Relaxed structures: Ti2CO2

In Ti2CO2 at 3 GPa, every Ti atom was replaced by Sn or Hf. Each began in the structure of Ti2CO2, and the atoms and the lattice relaxed at 3 GPa within its symmetry.

Hf2CO2 (I-4m2), at 3 GPa, relaxed in PBEsol (Quantum ESPRESSO):
{"group": "I-4m2", "cell": {"a": 3.467, "c": 11.464}, "sites": [["C", "2b", 0, 0, 0.5], ["Hf", "4f", 0, 0.5, 0.1135], ["O", "4e", 0, 0, 0.1962]]}
